Relaxed surfaces of MgAl3 (P3m1)

Miller indices refer to the conventional cell with roughly a = 5.4 Å, c = 8.7 Å. A slab's termination, or an adsorbate's site, needn't be the most stable one. Unless it was free, the lattice is the bulk crystal's, which may come from another functional.

A (10-10) slab (27 Al and 9 Mg atoms), relaxed in r2SCAN with the first 12 atoms held:
36
Lattice="5.3786 0 0 0 8.5975 0 0 0 26.8179" pbc="T T F"
Al 0 6.473 11.818
Mg 2.689 4.902 11.856
Al 2.689 8.028 11.856
Al 1.378 2.122 12.613
Al 4.001 2.122 12.613
Al 0 4.302 13.409
Al 0 8.591 13.409
Al 1.378 6.473 14.204
Al 4.001 6.473 14.204
Mg 2.689 0.53 14.961
Al 0 2.122 15
Mg 2.689 3.743 14.961
Al 2.689 6.56 7.101
Mg 0 4.95 7.389
Al 0 8.03 7.64
Al 1.294 2.11 7.861
Al 4.085 2.11 7.861
Al 2.689 4.311 8.637
Al 2.689 0.035 8.794
Al 1.328 6.462 9.59
Al 4.051 6.462 9.59
Al 2.689 2.209 10.306
Mg 0 3.74 10.319
Mg 0 0.573 10.384
Mg 0 4.918 16.492
Al 2.689 6.5 16.507
Al 0 7.967 16.467
Al 1.331 2.106 17.233
Al 4.048 2.106 17.233
Al 2.689 4.302 18.057
Al 2.689 8.553 18.167
Al 1.294 6.425 18.945
Al 4.085 6.425 18.945
Mg 0 0.509 19.384
Mg 0 3.704 19.415
Al 2.689 2.148 19.712

A (10-10) slab (54 Al and 18 Mg atoms), relaxed in r2SCAN with the first 30 atoms held:
72
Lattice="5.3786 0 0 0 17.195 0 0 0 28.3324" pbc="T T F"
Mg 0 0.53 11.818
Mg 0 3.743 11.818
Mg 0 9.127 11.818
Mg 0 12.34 11.818
Al 2.689 2.122 11.856
Al 2.689 10.72 11.856
Al 0 6.473 13.333
Al 0 15.071 13.333
Mg 2.689 4.902 13.371
Al 2.689 8.028 13.371
Mg 2.689 13.5 13.371
Al 2.689 16.626 13.371
Al 1.378 2.122 14.128
Al 4.001 2.122 14.128
Al 1.378 10.72 14.128
Al 4.001 10.72 14.128
Al 0 4.302 14.923
Al 0 8.591 14.923
Al 0 12.899 14.923
Al 0 17.189 14.923
Al 1.378 6.473 15.719
Al 4.001 6.473 15.719
Al 1.378 15.071 15.719
Al 4.001 15.071 15.719
Mg 2.689 0.53 16.476
Al 0 2.122 16.514
Mg 2.689 3.743 16.476
Mg 2.689 9.127 16.476
Al 0 10.72 16.514
Mg 2.689 12.34 16.476
Al 0 2.1 7.162
Mg 2.689 0.557 7.399
Mg 2.689 3.678 7.36
Al 2.689 6.413 8.517
Al 2.689 15.128 8.554
Mg 0 4.901 8.74
Mg 0 13.526 8.875
Al 0 16.664 8.965
Al 0 7.988 9.089
Al 1.293 10.71 9.382
Al 4.086 10.71 9.382
Al 1.297 2.128 9.51
Al 4.082 2.128 9.51
Al 2.689 12.89 10.141
Al 2.689 8.59 10.158
Al 2.689 4.3 10.316
Al 2.689 17.183 10.332
Al 1.326 6.469 11.057
Al 4.053 6.469 11.057
Al 1.321 15.035 11.065
Al 4.057 15.035 11.065
Al 0 7.999 17.94
Al 2.689 6.511 17.993
Mg 0 13.495 17.97
Al 2.689 15.047 17.985
Mg 0 4.89 18.069
Al 0 16.567 18.077
Al 1.317 2.114 18.832
Al 4.062 2.114 18.832
Al 1.333 10.729 18.754
Al 4.045 10.729 18.754
Al 2.689 4.324 19.505
Al 2.689 17.164 19.526
Al 2.689 12.918 19.631
Al 2.689 8.579 19.68
Al 1.294 6.441 20.398
Al 4.085 6.441 20.398
Al 1.292 15.072 20.396
Al 4.087 15.072 20.396
Mg 0 9.126 20.888
Mg 0 12.329 20.946
Al 2.689 10.758 21.256

A (0001) slab (18 Al and 6 Mg atoms), relaxed in r2SCAN with the first 12 atoms held:
24
Lattice="5.3786 0 0 -2.6893 4.658 0 0 0 30.9519" pbc="T T F"
Al 0 0 11.468
Mg 2.689 1.553 12.068
Al 0 1.591 13.639
Al -1.312 3.863 13.639
Al 1.312 3.863 13.639
Al 2.689 1.553 15.194
Al 0 0 15.757
Mg 0 3.105 16.294
Al 1.378 0.796 17.886
Al 4.001 0.796 17.886
Al 2.689 3.067 17.886
Mg 0 3.105 19.506
Al 0 0 7.066
Mg 0 3.105 7.689
Al 1.365 0.788 9.265
Al 4.013 0.788 9.265
Al 2.689 3.081 9.265
Mg 0 3.105 10.916
Al 0 0 20.105
Mg 2.689 1.553 20.5
Al 0 1.564 22.384
Al -1.335 3.876 22.384
Al 1.335 3.876 22.384
Al 2.689 1.553 23.317

A (01-11) slab (27 Al and 9 Mg atoms), relaxed in r2SCAN with the first 12 atoms held:
36
Lattice="5.3786 0 0 -2.6893 9.7782 0 0 0 25.9303" pbc="T T F"
Mg 0 6.249 11.256
Al 0 9.372 11.286
Al 2.689 2.213 11.676
Al 2.689 4.843 12.061
Mg 2.689 8.008 12.068
Mg 0 3.424 12.786
Al 1.312 0.73 13.384
Al 4.067 0.73 13.384
Al 0 8.22 13.72
Al -1.378 5.925 14.058
Al 1.378 5.925 14.058
Al 2.689 3.198 14.675
Al 2.697 7.34 7.198
Mg 2.686 4.337 7.342
Al -0.002 3 7.639
Al -0.004 0.345 7.765
Mg -0.004 5.995 8.036
Mg 2.687 1.33 8.767
Al -1.315 8.417 9.259
Al 1.314 8.42 9.257
Al 2.686 6.114 9.711
Al 1.295 3.734 9.93
Al 4.079 3.74 9.929
Al 0.01 1 10.671
Al -0.003 1.747 15.442
Mg 2.691 8.453 15.353
Al 0.002 4.343 15.688
Al 0.005 7.052 16.111
Mg 2.693 0.4 16.309
Mg 2.696 5.574 16.855
Al 1.388 2.938 17.607
Al 4.015 2.946 17.631
Al 0.001 0.55 17.813
Al 0.015 5.31 18.242
Al 1.354 7.949 18.227
Al -1.344 7.956 18.224

A (11-20) slab (36 Al and 12 Mg atoms), relaxed in r2SCAN:
48
Lattice="8.5975 0 0 0 9.3159 0 0 0 25.1438" pbc="T T F"
Al 2.158 8.349 7.273
Al 6.537 5.186 7.45
Al 2.134 1.554 8.504
Al 6.467 7.704 8.487
Mg 3.806 6.223 8.613
Al 0.028 9.244 8.568
Al 4.309 9.283 8.569
Mg 4.832 3.164 8.665
Mg 0.503 6.262 8.654
Al 7.96 3.347 8.95
Al 2.079 3.941 9.591
Al 6.502 0.934 9.677
Al 2.152 8.587 10.039
Al 6.468 5.586 10.071
Mg 3.736 1.542 11.231
Mg 0.546 1.551 11.217
Al 6.437 3.065 11.297
Al 0.01 4.679 11.325
Al 4.282 4.656 11.254
Al 2.135 6.242 11.253
Al 8.042 7.738 11.324
Mg 4.863 7.773 11.257
Al 6.453 0.691 12.358
Al 2.144 3.787 12.494
Al 2.144 8.445 12.65
Al 6.453 5.349 12.786
Al 0.01 0.021 13.819
Al 8.042 3.08 13.82
Al 6.437 7.723 13.847
Al 2.135 1.584 13.89
Mg 4.863 3.115 13.887
Mg 0.546 6.209 13.926
Mg 3.736 6.2 13.912
Al 4.282 9.314 13.89
Al 6.468 0.928 15.072
Al 2.152 3.929 15.105
Al 6.502 5.592 15.467
Al 2.079 8.598 15.553
Al 7.96 8.005 16.194
Mg 0.503 1.604 16.49
Mg 3.806 1.565 16.531
Mg 4.832 7.822 16.479
Al 0.028 4.586 16.575
Al 4.309 4.625 16.575
Al 2.134 6.212 16.639
Al 6.467 3.046 16.657
Al 6.537 0.528 17.694
Al 2.158 3.691 17.871

A (10-11) slab (54 Al and 18 Mg atoms), relaxed in r2SCAN with the first 26 atoms held:
72
Lattice="10.1413 0 0 -2.8526 10.372 0 0 0 26.6065" pbc="T T F"
Mg -0.123 2.755 11.256
Mg -1.549 7.941 11.256
Mg 4.885 1.344 11.903
Mg 3.459 6.53 11.903
Al 1.94 0.533 11.97
Al 0.513 5.719 11.97
Al 8.083 5.012 12.335
Al 6.657 10.198 12.335
Al 2.527 3.484 12.745
Al 5.505 4.303 12.695
Al 1.101 8.67 12.745
Al 4.078 9.489 12.695
Mg 7.609 2.093 13.434
Mg 6.183 7.279 13.434
Al 0.478 1.56 14.068
Al -0.217 4.09 14.068
Al -0.948 6.746 14.068
Al -1.644 9.276 14.068
Al 3.005 0.826 14.378
Al 1.578 6.012 14.378
Al 5.54 0.095 14.692
Al 4.809 2.752 14.692
Al 4.114 5.281 14.692
Al 3.383 7.938 14.692
Mg 7.166 4.76 15.351
Mg 5.74 9.946 15.351
Mg 2.694 0.782 7.493
Al 3.361 3.631 7.855
Al 1.878 9.063 7.864
Mg 6.13 4.495 8.011
Mg 4.703 9.629 8.011
Al 0.685 2.826 8.255
Al -0.79 8.335 8.255
Al 8.164 2.276 8.4
Al 6.801 7.432 8.383
Al 5.254 1.496 8.91
Al 3.846 6.581 8.933
Mg -1.172 5.255 9.332
Mg 0.244 0.077 9.394
Al 1.788 4.729 9.816
Al 1.108 7.239 9.822
Al 2.589 2.132 10.071
Al 0.466 9.903 10.072
Al 4.359 4.066 10.363
Al 2.982 9.106 10.357
Al 7.638 0.75 10.58
Al 6.952 3.268 10.606
Al 6.246 5.95 10.58
Al 5.559 8.448 10.576
Mg 0.645 8.552 15.927
Mg 2.049 3.328 15.961
Al 7.681 7.737 15.996
Al 9.306 2.426 16.136
Al 6.708 1.896 16.444
Al 5.155 6.972 16.549
Al 1.219 0.12 16.595
Al -0.44 5.819 16.644
Al 4.055 1.172 16.768
Al 2.581 6.175 16.871
Mg 4.85 4.147 17.432
Mg 3.269 9.252 17.534
Al 7.157 6.088 18.142
Al 6.301 8.821 18.126
Al 8.361 3.705 18.279
Al -1.283 8.199 18.339
Al 8.193 0.869 18.483
Al 0.433 1.96 18.476
Al 1.048 4.594 18.564
Al 1.141 7.307 18.748
Al 0.588 10.008 18.803
Al 2.955 2.498 18.859
Mg 5.635 1.673 19.227

A (11-22) slab (45 Al and 15 Mg atoms), relaxed in r2SCAN with the first 18 atoms held:
60
Lattice="9.3159 0 0 0 10.1413 0 0 0 25.6918" pbc="T T F"
Mg 7.763 6.312 10.848
Mg 6.211 1.303 10.887
Al 1.591 2.635 11.72
Al 3.067 7.662 11.692
Al 6.211 3.954 12.544
Mg 7.763 9.035 12.551
Al 3.863 1.94 12.832
Al 0 4.431 12.843
Al 0.796 6.966 12.804
Al 4.658 9.509 12.848
Al 8.521 1.905 12.888
Al 5.454 6.931 12.86
Mg 3.105 4.885 13.127
Mg 1.553 10.018 13.166
Al 6.249 1.209 14
Al 7.725 6.235 13.972
Al 1.553 2.527 14.824
Mg 3.105 7.609 14.831
Al 1.649 5.363 7.496
Al 4.078 4.774 8.068
Mg 7.75 1.662 8.184
Al 5.292 9.655 8.211
Al 4.628 2.089 8.309
Al 8.576 4.678 8.278
Al 0.073 7.257 8.296
Al 0.854 9.907 8.253
Al 6.158 6.691 8.368
Mg 1.566 2.683 8.684
Mg 3.097 7.653 8.667
Al 7.694 9.058 9.257
Al 6.275 3.969 9.364
Mg 3.123 0.304 10.287
Al 1.482 5.396 10.361
Al 5.469 8.409 10.549
Al 9.262 0.763 10.615
Al 3.85 3.318 10.562
Al 8.503 3.355 10.578
Al 4.672 5.812 10.576
Al 0.768 8.394 10.597
Al 3.803 0.491 15.114
Al 8.568 0.485 15.11
Al 4.6 3.073 15.136
Al 0.821 5.485 15.125
Al 5.423 5.601 15.12
Al 0.048 8.108 15.096
Mg 7.772 3.497 15.356
Mg 6.217 8.614 15.389
Al 3.044 4.949 16.454
Al 1.652 9.894 16.483
Al 6.257 1.247 16.828
Mg 7.726 6.202 17.081
Al 9.314 1.62 17.402
Al 4.703 6.894 17.392
Al 8.426 9.133 17.449
Mg 3.056 2.171 17.491
Al 0.667 4.232 17.481
Al 5.409 4.208 17.512
Al 4.203 9.502 17.47
Mg 1.523 7.19 17.559
Al 7.639 3.33 18.401

A (10-12) slab (36 Al and 12 Mg atoms), relaxed in r2SCAN with the first 18 atoms held:
48
Lattice="5.3786 0 0 0 12.6769 0 0 0 26.5064" pbc="T T F"
Al 2.689 2.404 11.336
Al 0 8.748 11.343
Al 0 11.39 11.86
Mg 2.689 7.228 11.985
Al 1.311 4.432 12.361
Al 4.067 4.432 12.361
Mg 0 1.626 12.783
Al 2.689 12.417 13.028
Al 1.378 9.637 13.478
Al 4.001 9.637 13.478
Mg 0 6.874 13.89
Al 2.689 2.678 13.979
Al 2.689 5.325 14.502
Al 0 11.657 14.495
Al 2.689 7.967 15.019
Mg 0 3.805 15.144
Al 1.378 1.009 15.52
Al 4.001 1.009 15.52
Al 1.345 3.763 7.103
Al 4.033 3.763 7.103
Mg 0 1.133 7.738
Al 2.689 9.674 7.766
Al 2.689 12.225 8.093
Al 0 5.702 8.299
Al 2.689 2.149 8.696
Mg 0 10.636 8.835
Al 1.36 7.872 9.134
Al 4.019 7.872 9.134
Mg 2.689 5.082 9.598
Al 0 3.209 9.94
Al 1.316 0.375 10.307
Al 4.063 0.375 10.307
Mg 2.689 10.309 10.752
Al 0 6.147 10.886
Mg 2.689 10.878 15.906
Al 0 9.004 16.104
Al 1.297 6.181 16.58
Al 4.081 6.181 16.58
Mg 2.689 3.437 17.035
Al 0 11.986 17.191
Al 0 1.999 17.715
Al 2.689 8.212 17.726
Mg 2.689 0.35 18.135
Al 0 4.593 18.392
Al 1.347 10.28 18.687
Al 4.031 10.28 18.687
Al 2.689 5.754 18.935
Mg 0 7.572 18.88

A (10-13) slab (45 Al and 15 Mg atoms), relaxed in r2SCAN with the first 18 atoms held:
60
Lattice="5.3786 0 0 2.6893 16.4069 0 0 0 26.3276" pbc="T T F"
Al 4.001 14.229 10.997
Al 6.757 14.229 10.997
Mg 2.689 0.639 11.167
Al 5.379 4.747 11.845
Al 2.689 8.469 12.042
Al 5.379 12.197 12.248
Mg 2.689 16.331 12.968
Al 1.378 2.715 13.095
Al 4.001 2.715 13.095
Al 2.689 5.529 13.189
Mg 5.379 7.428 13.312
Al 5.379 14.694 13.27
Al 4.067 10.262 13.438
Al 6.69 10.262 13.438
Mg 2.689 13.079 13.607
Al 2.689 0.78 14.286
Al 5.379 4.502 14.483
Al 2.689 8.229 14.688
Al 2.689 15.959 7.261
Al 2.689 3.775 7.547
Al 4.032 10.736 8.147
Al 6.736 10.745 8.143
Al 2.684 6.272 8.304
Mg 5.378 7.938 8.262
Al 1.35 1.669 8.417
Al 4.027 1.669 8.419
Mg 5.377 15.371 8.42
Al 2.7 13.432 8.587
Mg 5.377 4.52 8.733
Al 2.688 8.776 9.343
Al 5.377 12.557 9.469
Al 2.69 16.208 9.916
Mg 2.688 3.871 10.544
Al 1.323 6.684 10.632
Al 4.052 6.679 10.628
Al 5.38 2.263 10.81
Al 5.377 9.417 10.844
Mg 2.691 11.37 10.897
Mg 5.379 12.334 15.351
Al 3.997 15.107 15.508
Al 6.763 15.109 15.508
Al 5.382 1.594 15.562
Mg 2.691 3.478 15.703
Al 2.69 10.816 15.69
Al 1.361 6.312 15.893
Al 4.017 6.312 15.896
Mg 5.38 9.149 16.026
Al 2.691 0.416 17.035
Al 2.691 13.299 17.017
Al 5.378 4.272 17.17
Mg 2.691 8.469 17.807
Al 5.387 14.007 17.759
Al 4.048 11.238 18.005
Al 6.713 11.242 18.009
Mg 2.688 16.051 18.028
Al 5.378 6.757 18.242
Al 1.353 2.318 18.289
Al 4.029 2.315 18.288
Mg 2.69 5.135 18.314
Al 5.382 9.233 19.049

A (20-21) slab (45 Al and 15 Mg atoms), relaxed in r2SCAN with the first 23 atoms held:
60
Lattice="5.3786 0 0 2.6893 17.8147 0 0 0 25.1659" pbc="T T F"
Al 2.689 11.233 10.75
Mg 5.379 7.186 11.262
Mg 2.689 2.702 11.656
Al 2.689 8.713 11.716
Al 4.067 17.635 11.66
Al 6.69 17.635 11.66
Al 2.689 15.373 11.871
Al 5.379 4.228 12.03
Mg 5.379 10.287 12.102
Al 4.067 13.121 12.085
Al 6.69 13.121 12.085
Al 2.689 5.719 12.473
Al 5.379 1.716 12.998
Mg 5.379 15.484 13.51
Al 1.378 8.119 13.908
Al 4.001 8.119 13.908
Mg 2.689 11 13.904
Al 2.689 17.011 13.964
Al 5.379 5.857 14.119
Al 1.378 3.604 14.333
Al 4.001 3.604 14.333
Al 5.379 12.527 14.278
Mg 2.689 0.771 14.35
Al 1.315 1.028 7.141
Al 4.082 1.034 7.161
Al 5.379 10.397 7.235
Mg 5.375 3.912 7.369
Al 2.676 5.534 7.507
Al 5.385 16.559 7.518
Al 4.043 14.255 7.62
Al 6.726 14.254 7.613
Mg 2.692 11.511 7.728
Al 5.374 6.824 8.321
Al 2.687 2.961 8.385
Mg 2.695 16.682 8.972
Al 4.074 9.334 9.322
Al 6.68 9.343 9.33
Al 2.689 0.511 9.49
Mg 5.382 12.277 9.502
Al 2.685 7.085 9.649
Al 2.691 13.75 9.812
Mg 5.38 1.968 9.909
Al 1.321 4.788 9.872
Al 4.053 4.792 9.872
Al 5.388 15.315 10.309
Al 2.697 14.017 14.417
Al 5.374 10.004 15.268
Mg 2.691 6.047 15.677
Mg 5.374 1.541 16.132
Al 4.023 16.608 16.242
Al 6.722 16.612 16.24
Al 5.377 7.429 16.326
Al 5.371 14.243 16.304
Mg 2.687 9.097 16.425
Al 5.376 4.564 16.546
Al 3.998 11.872 16.595
Al 6.75 11.876 16.591
Al 2.689 3.33 16.723
Al 2.685 0.814 17.294
Mg 2.683 14.314 17.344

A (01-13) slab (45 Al and 15 Mg atoms), relaxed in r2SCAN with the first 18 atoms held:
60
Lattice="5.3786 0 0 -2.6893 16.4069 0 0 0 26.282" pbc="T T F"
Al 1.311 4.402 11.04
Al 4.067 4.402 11.04
Mg 2.689 1.6 11.186
Al 2.689 13.939 11.799
Al 0 10.189 12.042
Al 2.689 6.435 12.291
Al 0 2.347 12.936
Al -1.312 15.971 13.05
Al 1.312 15.971 13.05
Mg 0 13.148 13.157
Al 2.689 3.964 13.27
Mg 2.689 11.218 13.331
Al 1.378 8.369 13.481
Al 4.001 8.369 13.481
Mg 0 5.567 13.627
Al 2.689 1.499 14.24
Al 2.689 14.156 14.483
Al 0 10.402 14.732
Al 0.007 2.584 7.239
Al 1.373 8.028 8.086
Al 4.034 8.011 8.075
Al -0.056 12.152 8.129
Al 0.012 14.753 8.062
Al 1.358 0.582 8.446
Al 4.037 0.576 8.431
Mg 2.697 3.267 8.446
Mg 0.007 5.25 8.381
Al 2.677 10.769 8.374
Mg 2.699 14.083 8.798
Al -0.005 9.858 9.387
Al 2.696 6.184 9.52
Al 0.002 2.456 9.926
Al -1.371 11.99 10.572
Al 1.331 12.016 10.553
Al 0 14.804 10.748
Al 5.374 0 10.788
Mg 2.685 9.132 10.788
Mg 0.003 7.236 10.897
Al 2.646 6.276 15.252
Al 1.32 3.625 15.516
Al 4.075 3.669 15.524
Mg -0.021 0.77 15.585
Al 0.028 7.783 15.696
Mg -0.068 15.252 15.729
Mg 2.741 9.357 15.846
Al 1.1 12.454 15.954
Al -1.576 12.162 16.156
Al 2.683 1.853 16.991
Al 0.12 5.471 17.087
Al 2.561 14.508 17.152
Al 0.301 10.062 17.503
Mg 2.795 4.812 17.933
Al 1.654 7.629 17.953
Mg 0 2.713 18.09
Al -1.06 7.607 18.174
Al 1.272 0.025 18.369
Al 3.956 0.022 18.418
Mg -0.28 13.68 18.401
Al 2.108 12.231 18.472
Al 3.141 9.906 18.579

A (11-21) slab (36 Al and 12 Mg atoms), relaxed in r2SCAN with the first 19 atoms held:
48
Lattice="9.3159 0 0 4.658 9.0083 0 0 0 24.6502" pbc="T T F"
Al 9.316 6.594 10.406
Mg 12.421 7.106 10.566
Al 3.863 4.181 11.026
Al 7.725 8.625 11.042
Al 8.521 4.161 11.089
Mg 7.763 1.164 11.526
Al 4.658 1.697 11.692
Mg 1.553 2.27 11.872
Al 6.249 3.77 12.341
Al 5.454 8.234 12.293
Al 10.112 8.214 12.357
Al 10.869 5.254 12.805
Al 4.658 5.791 12.973
Mg 7.763 6.303 13.133
Al 8.521 3.378 13.593
Al 12.383 7.823 13.608
Al 3.863 3.358 13.656
Mg 3.105 0.361 14.092
Al 9.316 0.894 14.259
Al 0.862 0.715 7.234
Al 6.277 5.308 7.578
Al 4.606 7.292 7.881
Al 10.916 6.763 8.116
Mg 7.648 7.817 8.189
Al 8.741 5.028 8.256
Al 7.693 0.373 8.421
Al 3.869 4.783 8.431
Mg 3.016 1.929 9.03
Al 9.268 2.492 9.08
Mg 6.22 3.005 9.359
Al 5.34 0.093 9.485
Al 10.92 4.496 9.779
Al 5.353 9.007 9.856
Al 6.153 6.024 10.381
Mg 6.193 1.492 14.355
Al 10.014 7.479 14.802
Al 1.596 3.033 15.023
Al 6.171 4.506 15.096
Al 5.365 7.331 15.168
Al 9.18 5.032 15.667
Mg 2.998 5.562 15.652
Al 4.079 2.822 16.24
Al 8.403 2.517 16.255
Al 7.733 7.209 16.272
Mg 12.348 8.661 16.506
Al 4.717 0.315 16.719
Mg 1.571 0.699 16.784
Al 10.219 6.851 17.432

A (01-12) slab (36 Al and 12 Mg atoms), relaxed in r2SCAN with the first 19 atoms held:
48
Lattice="5.3786 0 0 0 12.6769 0 0 0 26.5182" pbc="T T F"
Al 0 2.609 10.897
Al 2.689 6.341 11.375
Al 0 12.673 11.382
Al 0 10.067 11.86
Mg 2.689 1.5 12.041
Al 1.311 4.278 12.437
Al 4.067 4.278 12.437
Mg 0 7.102 12.839
Mg 2.689 9.03 13.04
Al 1.378 11.821 13.478
Al 4.001 11.821 13.478
Al 0 1.896 13.902
Al 2.689 6.032 14.056
Al 2.689 3.419 14.541
Al 0 9.764 14.534
Al 2.689 0.813 15.019
Mg 0 4.923 15.2
Al 1.378 7.701 15.597
Al 4.001 7.701 15.597
Al 1.332 5.024 7.056
Al 4.046 5.024 7.056
Al 0 7.553 7.841
Al 2.689 8.915 7.794
Al 0 3.015 8.248
Al 2.689 11.437 8.314
Al 2.689 6.498 8.761
Mg 0 10.752 8.94
Al 1.357 0.863 9.151
Al 4.021 0.863 9.151
Mg 2.689 3.596 9.596
Mg 0 5.531 9.964
Al 1.337 8.411 10.237
Al 4.042 8.411 10.237
Al 2.689 11.151 11.009
Mg 2.689 10.529 15.979
Mg 0 12.448 16.174
Al 1.303 2.604 16.624
Al 4.076 2.604 16.624
Al 2.689 5.236 16.88
Al 0 9.4 17.289
Al 2.689 0.542 17.752
Al 0 6.734 17.772
Mg 2.689 8.297 18.194
Al 0 4.202 18.396
Al 1.349 11.135 18.779
Al 4.029 11.135 18.779
Mg 0 1.238 18.973
Mg 2.689 3.182 19.138
